Relaxed surfaces of Ti2Ni3Zn (P-3m1)

Miller indices refer to the conventional cell with roughly a = 4.2 Å, c = 10.3 Å. A slab's termination, or an adsorbate's site, needn't be the most stable one. Unless it was free, the lattice is the bulk crystal's, which may come from another functional.

A (0001) slab (24 Ni, 16 Ti and 8 Zn atoms), relaxed in r2SCAN with the first 28 atoms held:
48
Lattice="4.1494 0 0 0 7.187 0 0 0 34.2479" pbc="T T F"
Ni 0 0 11.638
Ni 2.075 3.594 11.638
Ti 2.075 1.198 12.32
Ti 0 4.791 12.32
Ni 0 2.396 13.426
Ni 2.075 5.989 13.426
Ti 0 0 14.161
Ti 2.075 3.594 14.161
Ni 2.075 1.198 14.896
Ni 0 4.791 14.896
Ti 0 2.396 16.002
Ti 2.075 5.989 16.002
Ni 0 0 16.685
Ni 2.075 3.594 16.685
Zn 2.075 1.198 17.563
Zn 0 4.791 17.563
Ni 0 2.396 18.475
Ni 2.075 5.989 18.475
Ti 0 0 19.268
Ti 2.075 3.594 19.268
Ni 2.075 1.198 20.06
Ni 0 4.791 20.06
Zn 0 2.396 20.973
Zn 2.075 5.989 20.973
Ni 0 0 21.85
Ni 2.075 3.594 21.85
Ti 2.075 1.198 22.533
Ti 0 4.791 22.533
Zn 2.075 1.197 7.462
Zn 0 4.791 7.462
Ni 0 2.395 8.402
Ni 2.075 5.989 8.402
Ti 0 -0.001 8.972
Ti 2.075 3.593 8.972
Ni 2.075 1.197 9.891
Ni 0 4.791 9.891
Zn 0 2.395 10.809
Zn 2.075 5.989 10.809
Ni 0 2.395 23.646
Ni 2.075 5.989 23.646
Ti 0 0 24.392
Ti 2.075 3.593 24.392
Ni 2.075 1.198 25.111
Ni 0 4.791 25.111
Ti 0 2.396 26.193
Ti 2.075 5.989 26.193
Ni 0 0 26.641
Ni 2.075 3.593 26.641

A (0001) slab (24 Ni, 16 Ti and 8 Zn atoms), relaxed in r2SCAN with the first 28 atoms held:
48
Lattice="4.1494 0 0 0 7.187 0 0 0 35.1259" pbc="T T F"
Ni 0 0 11.638
Ni 2.075 3.594 11.638
Ti 2.075 1.198 12.32
Ti 0 4.791 12.32
Ni 0 2.396 13.426
Ni 2.075 5.989 13.426
Ti 0 0 14.161
Ti 2.075 3.594 14.161
Ni 2.075 1.198 14.896
Ni 0 4.791 14.896
Ti 0 2.396 16.002
Ti 2.075 5.989 16.002
Ni 0 0 16.685
Ni 2.075 3.594 16.685
Zn 2.075 1.198 17.563
Zn 0 4.791 17.563
Ni 0 2.396 18.475
Ni 2.075 5.989 18.475
Ti 0 0 19.268
Ti 2.075 3.594 19.268
Ni 2.075 1.198 20.06
Ni 0 4.791 20.06
Zn 0 2.396 20.973
Zn 2.075 5.989 20.973
Ni 0 0 21.85
Ni 2.075 3.594 21.85
Ti 2.075 1.198 22.533
Ti 0 4.791 22.533
Zn 2.075 1.199 7.494
Ni 0 2.317 8.405
Ni 2.075 6.036 8.441
Ti 2.075 3.567 9.044
Ti 0 7.176 9.023
Ni 0 4.756 9.732
Ni 2.075 1.194 9.926
Zn 0 2.406 10.802
Zn 2.075 5.965 10.815
Ni 0 2.36 23.66
Ni 2.075 6.022 23.664
Ti 0 0.005 24.416
Ti 2.075 3.588 24.372
Ni 0 4.732 25.001
Ni 2.075 1.24 25.171
Ti 0 2.406 26.249
Ti 2.075 6.022 26.257
Ni 2.075 3.667 26.712
Ni 0 7.179 26.716
Zn 0 4.813 27.6

A (10-13) slab (36 Ni, 24 Ti and 12 Zn atoms), relaxed in r2SCAN with the first 30 atoms held:
72
Lattice="4.1494 0 0 -2.0747 14.8501 0 0 0 29.2002" pbc="T T F"
Ti 2.075 9.633 11.654
Ni 0 8.257 11.944
Ti 2.075 6.627 11.965
Ni 0 5.288 12.293
Zn 2.075 3.815 12.479
Ni 0 2.318 12.641
Ti 2.075 0.903 12.889
Ni 2.075 14.339 13.138
Zn 0 12.842 13.299
Ni 2.075 11.368 13.486
Ni 2.075 8.399 13.835
Ti 0 10.029 13.814
Ti 0 7.024 14.125
Ti 0 4.019 14.436
Ni 2.075 5.649 14.415
Ni 2.075 2.679 14.764
Zn 0 1.206 14.951
Ni 0 14.559 15.112
Ti 2.075 13.144 15.361
Ni 0 11.73 15.609
Zn 2.075 10.233 15.771
Ni 0 8.759 15.957
Ni 0 5.79 16.306
Ti 2.075 7.42 16.285
Ti 2.075 4.415 16.596
Ti 2.075 1.41 16.907
Ni 0 3.04 16.886
Ni 0 0.071 17.236
Zn 0 13.447 17.422
Ni 2.075 11.95 17.584
Zn 2.075 8.918 7.586
Ni 0 10.216 7.578
Ni 0 7.45 7.907
Ti 2.075 6.046 7.989
Zn 2.075 3.205 8.308
Ni 0 4.608 8.31
Ni 0 1.871 8.747
Ti 2.075 0.426 8.823
Ti 0 12.275 8.961
Ni 2.075 13.773 9.151
Ni 2.075 10.914 9.433
Ti 0 9.238 9.524
Ni 2.075 7.788 9.854
Zn 0 6.368 10.053
Ni 2.075 4.92 10.171
Ti 0 3.508 10.444
Ni 2.075 2.072 10.634
Zn 0 0.621 10.88
Ni 0 13.97 10.931
Ni 0 11.119 11.21
Ti 2.075 12.623 11.286
Ti 0 10.545 17.854
Ni 2.075 9.075 18.126
Zn 0 7.625 18.186
Ni 2.075 6.246 18.438
Ni 2.075 3.077 18.82
Ti 0 4.827 18.75
Ti 0 1.779 19.08
Ti 2.075 13.667 19.369
Ni 2.075 0.353 19.512
Zn 2.075 10.766 19.85
Ni 0 12.387 19.767
Ni 0 9.233 20.063
Ti 2.075 7.927 20.345
Ni 0 6.507 20.392
Ni 0 3.478 20.724
Zn 2.075 5.002 20.671
Ni 0 0.54 21.174
Ti 2.075 2.126 21.244
Ni 2.075 12.553 21.486
Ti 0 10.989 21.646
Ti 0 13.986 21.709

A (10-10) slab (36 Ni, 24 Ti and 12 Zn atoms, net moment 3.1 μB), relaxed in r2SCAN:
72
Lattice="8.2989 0 0 4.1494 10.2129 0 0 0 24.2827" pbc="T T F"
Zn 2.075 3.405 7.44
Zn 6.225 3.405 7.44
Ti 6.224 8.329 7.414
Ti 10.373 8.329 7.414
Ni 2.074 0.876 7.578
Ni 6.224 0.876 7.578
Ni 6.225 5.9 7.609
Ni 10.375 5.9 7.609
Ti 4.149 10.203 8.41
Ti 8.298 10.203 8.41
Ti 4.15 5.04 8.519
Ti 8.3 5.04 8.519
Ni 4.149 7.648 8.473
Ni 8.298 7.648 8.473
Ni 4.15 2.512 8.655
Ni 8.299 2.512 8.655
Ti 2.075 1.759 9.757
Ti 6.224 1.759 9.757
Ni 2.075 4.256 9.824
Ni 6.225 4.256 9.824
Zn 6.224 6.789 9.807
Zn 10.373 6.789 9.807
Ni 6.224 9.382 9.767
Ni 10.374 9.382 9.767
Ni 4.149 0.645 10.855
Ni 8.299 0.645 10.855
Ni 4.15 5.847 10.921
Ni 8.299 5.847 10.921
Ti 4.149 8.363 10.902
Ti 8.299 8.363 10.902
Zn 4.15 3.349 10.989
Zn 8.299 3.349 10.989
Ti 2.075 0 12.141
Ti 6.224 0 12.141
Ti 2.075 5.106 12.141
Ti 6.224 5.106 12.141
Ni 6.223 7.713 12.102
Ni 10.373 7.713 12.102
Ni 2.075 2.5 12.18
Ni 6.225 2.5 12.18
Zn 4.149 6.864 13.294
Zn 8.299 6.864 13.294
Ti 4.15 1.85 13.38
Ti 8.299 1.85 13.38
Ni 4.149 4.366 13.362
Ni 8.299 4.366 13.362
Ni 4.15 9.568 13.428
Ni 8.299 9.568 13.428
Ni 2.075 0.831 14.516
Ni 6.224 0.831 14.516
Zn 2.075 3.424 14.476
Zn 6.225 3.424 14.476
Ni 6.224 5.957 14.459
Ni 10.373 5.957 14.459
Ti 6.224 8.454 14.526
Ti 10.374 8.454 14.526
Ni 4.149 7.701 15.628
Ni 8.298 7.701 15.628
Ni 4.15 2.565 15.81
Ni 8.3 2.565 15.81
Ti 4.149 5.173 15.763
Ti 8.298 5.173 15.763
Ti 4.15 0.01 15.873
Ti 8.299 0.01 15.873
Ni 2.074 4.313 16.673
Ni 6.223 4.313 16.673
Ni 6.224 9.337 16.704
Ni 10.374 9.337 16.704
Zn 6.223 6.808 16.843
Zn 10.373 6.808 16.843
Ti 2.075 1.884 16.868
Ti 6.225 1.884 16.868

A (11-21) slab (36 Ni, 24 Ti and 12 Zn atoms), relaxed in r2SCAN with the first 27 atoms held:
72
Lattice="7.187 0 0 3.5935 10.4215 0 0 0 26.7244" pbc="T T F"
Ti 5.989 0.565 11.106
Ni 3.594 1.234 11.242
Zn 1.198 2.094 11.416
Ni 5.989 2.989 11.598
Ti 3.594 3.765 11.756
Ni 8.385 4.542 11.914
Zn 5.989 5.436 12.095
Ni 3.594 6.296 12.27
Ti 8.385 6.965 12.406
Ni 5.989 8.049 12.626
Ti 3.594 8.769 12.772
Ni 8.385 9.49 12.919
Ti 2.396 0.152 13.139
Ni 7.187 0.821 13.275
Zn 4.791 1.681 13.45
Ni 2.396 2.575 13.631
Ti 7.187 3.352 13.789
Ni 4.791 4.129 13.947
Zn 2.396 5.023 14.128
Ni 7.187 5.883 14.303
Ti 4.791 6.552 14.439
Ni 9.583 7.636 14.659
Ti 7.187 8.356 14.806
Ni 4.791 9.077 14.952
Ti 9.583 10.161 15.172
Ni 3.594 0.408 15.308
Zn 1.198 1.268 15.483
Zn 1.114 3.011 7.519
Ni 6.076 3.916 7.8
Ti 3.568 4.643 7.833
Ni 8.365 5.394 8.049
Zn 5.936 6.32 8.028
Ti 8.33 7.839 8.324
Ni 3.518 7.117 8.366
Ti 3.573 9.624 8.52
Ni 5.951 8.785 8.733
Ti 2.419 0.947 9.06
Ni 8.38 10.31 9.057
Ni 7.199 1.607 9.239
Zn 4.805 2.454 9.307
Ni 2.426 3.374 9.583
Ti 7.159 4.183 9.777
Ni 4.731 4.924 9.89
Zn 2.381 5.861 10.125
Ni 7.226 6.76 10.218
Ti 4.78 7.41 10.374
Ni 9.645 8.486 10.472
Ti 7.167 9.197 10.747
Ni 4.651 9.944 10.691
Ni 5.998 2.136 15.703
Ti 3.564 2.94 15.827
Ni 8.327 3.681 15.992
Zn 5.986 4.602 16.112
Ni 3.675 5.484 16.37
Ti 8.424 6.113 16.462
Ni 6.091 7.125 16.749
Ti 3.642 7.954 16.814
Ni 8.346 8.529 17.043
Ti 6.061 9.7 17.208
Ni 0.108 0.026 17.388
Zn 4.828 0.871 17.582
Ni 2.434 1.75 17.616
Ti 7.201 2.528 17.843
Ni 4.764 3.352 17.852
Zn 2.374 4.202 18.21
Ni 7.149 5.055 18.197
Ti 4.787 5.719 18.537
Ni 2.438 6.808 18.493
Ni 4.815 8.246 18.81
Ti 7.238 7.439 18.973
Ti 9.637 9.291 19.066
Ni 7.199 9.837 19.216

A (10-12) slab (48 Ni, 32 Ti and 16 Zn atoms), relaxed in r2SCAN:
96
Lattice="8.2989 0 0 0 12.4883 0 0 0 26.4891" pbc="T T F"
Ni 8.286 2.048 7.749
Ni 6.223 8.102 7.692
Ti 2.122 0.906 7.968
Ti 6.167 0.893 7.993
Zn 0.003 6.876 8.004
Zn 4.129 6.887 7.97
Ni 6.184 5.476 8.533
Ni 4.145 11.857 8.502
Ni 8.289 12.008 8.488
Ni 2.089 5.502 8.581
Ti 2.039 10.443 8.566
Ti 6.245 10.421 8.569
Ti 4.136 4.115 8.837
Ti 8.278 4.226 8.957
Ni 2.041 2.891 9.283
Ni 6.227 2.883 9.325
Ni 4.141 9.181 9.332
Ni 8.296 9.142 9.389
Ti 2.079 7.578 9.673
Zn 4.135 1.453 9.808
Ti 6.205 7.549 9.787
Zn 8.29 1.431 10.008
Ni 2.09 12.382 10.106
Ni 6.194 12.457 10.19
Ni 4.079 6.163 10.401
Ni 0.045 6.302 10.511
Ti 4.144 11.212 10.809
Ti 8.294 11.247 10.808
Zn 2.044 4.838 10.919
Zn 6.236 4.888 10.899
Ni 2.077 9.73 10.939
Ni 6.216 9.791 10.99
Ni 4.146 3.45 11.223
Ni 8.289 3.435 11.375
Ti 2.082 2.052 11.715
Ti 4.161 8.367 11.715
Ti 6.208 2.084 11.776
Ti 8.286 8.427 11.77
Ni 2.048 7.139 12.245
Ni 4.159 0.763 12.311
Ni 8.28 0.772 12.411
Ni 6.283 7.081 12.43
Zn 2.084 11.828 12.634
Ti 4.135 5.437 12.731
Zn 6.208 11.837 12.712
Ti 0.017 5.452 12.793
Ni 4.147 10.428 13.197
Ni 8.297 10.546 13.2
Ni 2.077 4.089 13.289
Ni 6.227 4.208 13.293
Ti 2.058 9.183 13.696
Zn 4.166 2.798 13.778
Ti 6.239 9.198 13.759
Zn 8.29 2.807 13.856
Ni 2.094 1.375 14.078
Ni 4.091 7.553 14.06
Ni 6.215 1.384 14.179
Ni 0.027 7.497 14.245
Ti 4.166 0.063 14.714
Ti 2.088 6.208 14.72
Ti 8.292 0.095 14.774
Ti 6.213 6.268 14.775
Ni 2.085 11.2 15.114
Ni 6.227 11.185 15.266
Ni 4.158 4.844 15.499
Ni 8.297 4.905 15.55
Zn 4.138 9.747 15.59
Zn 0.031 9.798 15.57
Ti 2.08 3.388 15.682
Ti 6.23 3.424 15.68
Ni 2.03 8.333 15.978
Ni 6.295 8.473 16.088
Ni 4.18 2.179 16.299
Ni 8.284 2.253 16.384
Zn 2.084 0.716 16.481
Zn 6.239 0.694 16.682
Ti 4.169 7.086 16.703
Ti 8.295 7.058 16.817
Ni 2.079 5.494 17.101
Ni 6.233 5.454 17.158
Ni 0.034 11.744 17.207
Ni 4.147 11.752 17.165
Ti 2.096 10.409 17.532
Ti 6.238 10.52 17.653
Ti 0.037 4.192 17.923
Ti 4.129 4.214 17.921
Ni 8.285 9.133 17.909
Ni 2.084 2.627 18.002
Ni 6.229 2.778 17.987
Ni 4.19 9.16 17.956
Ti 8.252 1.241 18.521
Ti 4.207 1.254 18.496
Zn 6.245 7.748 18.519
Zn 2.072 7.76 18.485
Ni 2.087 0.098 18.74
Ni 4.151 6.533 18.797

A (10-11) slab (24 Ni, 16 Ti and 8 Zn atoms, net moment 0.4 μB), relaxed in r2SCAN with the first 21 atoms held:
48
Lattice="4.1494 0 0 -2.0747 10.8267 0 0 0 28.2689" pbc="T T F"
Ti 2.075 3.624 11.607
Ti 0 7.102 11.561
Ti 0 0.146 11.653
Ni 0 9.532 12.416
Ni 0 2.479 12.474
Ni 2.075 6.061 12.464
Zn 2.075 1.221 13.301
Zn 0 4.835 13.302
Ti 2.075 8.441 13.302
Ni 2.075 3.577 14.13
Ni 2.075 10.822 14.139
Ni 0 7.35 14.188
Ti 0 2.432 14.996
Ti 2.075 5.909 14.95
Ti 0 9.78 15.043
Ni 2.075 8.339 15.805
Ni 2.075 1.286 15.863
Ni 0 4.868 15.854
Zn 0 0.028 16.691
Zn 2.075 3.642 16.692
Ti 0 7.249 16.691
Ni 2.075 5.93 7.659
Ni 0 9.785 7.708
Ti 2.075 8.375 8.133
Ti 2.075 1.422 8.316
Ti 0 4.808 8.35
Ni 0 7.263 8.863
Ni 0 0.023 9.033
Ni 2.075 3.709 9.114
Zn 0 2.426 9.873
Ti 0 9.633 9.894
Zn 2.075 6.103 9.994
Ni 2.075 1.188 10.664
Ni 0 4.75 10.771
Ni 2.075 8.59 10.754
Ni 0 2.405 17.501
Ni 0 9.665 17.503
Ni 2.075 6.175 17.761
Ti 0 4.771 18.37
Ti 2.075 8.58 18.418
Ti 2.075 1.267 18.475
Ni 0 0.093 19.139
Ni 2.075 3.724 19.093
Ni 0 7.111 19.288
Zn 0 2.504 19.971
Zn 0 9.673 20.047
Ti 2.075 6.007 20.148
Ni 2.075 8.411 20.595

A (11-23) slab (36 Ni, 24 Ti and 12 Zn atoms, net moment 0.3 μB), relaxed in r2SCAN with the first 27 atoms held:
72
Lattice="7.187 0 0 3.5935 11.9601 0 0 0 26.1849" pbc="T T F"
Ti 4.791 4.99 11.249
Ti 3.594 1.121 11.321
Ti 5.989 9.213 11.393
Ni 1.198 1.798 11.733
Ni 3.594 9.796 11.748
Ni 2.396 5.934 11.824
Zn 5.989 2.577 12.208
Ti 7.187 6.562 12.207
Zn 8.385 10.546 12.205
Ni 4.791 7.189 12.589
Ni 3.594 3.327 12.665
Ni 5.989 11.325 12.68
Ti 1.198 3.91 13.02
Ti 7.187 0.042 13.092
Ti 9.583 8.134 13.165
Ni 4.791 0.718 13.505
Ni 7.187 8.717 13.52
Ni 5.989 4.854 13.596
Zn 2.396 1.497 13.98
Ti 3.594 5.482 13.978
Zn 4.791 9.466 13.977
Ni 7.187 2.247 14.437
Ni 8.385 6.11 14.361
Ni 9.583 10.245 14.452
Ti 4.791 2.83 14.792
Ti 5.989 7.054 14.936
Ti 7.187 10.922 14.864
Ni 7.227 6.559 7.577
Ti 4.798 7.081 7.896
Ti 3.578 3.36 8.048
Ni 1.254 4.025 8.41
Ni 2.402 7.989 8.48
Ti 7.173 8.804 8.541
Zn 5.983 4.699 8.681
Zn 4.669 0.708 8.788
Ni 3.446 5.523 9.073
Ni 4.771 9.264 9.24
Ni 2.428 1.622 9.253
Ti 7.19 2.188 9.524
Ti 8.282 6.13 9.558
Ti 9.623 10.293 9.571
Ni 4.825 2.834 10.003
Ni 7.192 10.828 10.016
Ni 6.02 7.194 10.063
Zn 4.815 11.622 10.348
Zn 2.393 3.691 10.524
Ti 3.558 7.649 10.465
Ni 8.27 8.416 10.775
Ni 6.011 0.417 10.91
Ni 7.142 4.315 10.956
Ni 3.607 7.725 15.221
Ni 4.762 11.627 15.301
Ni 2.508 3.646 15.445
Ti 7.22 4.437 15.739
Zn 8.352 8.384 15.723
Zn 5.961 0.43 15.852
Ni 4.757 4.869 16.13
Ni 3.572 1.207 16.188
Ni 5.955 9.162 16.181
Ti 1.154 1.784 16.592
Ti 2.464 5.949 16.627
Ti 3.559 9.822 16.592
Ni 6.009 2.804 16.949
Ni 8.309 10.506 16.873
Ni 7.187 6.551 17.021
Zn 6.072 11.303 17.367
Zn 4.779 7.327 17.491
Ti 3.597 3.26 17.643
Ni 8.378 4.094 17.725
Ni 9.584 7.996 17.774
Ti 5.969 4.926 18.311
Ni 3.526 5.478 18.611
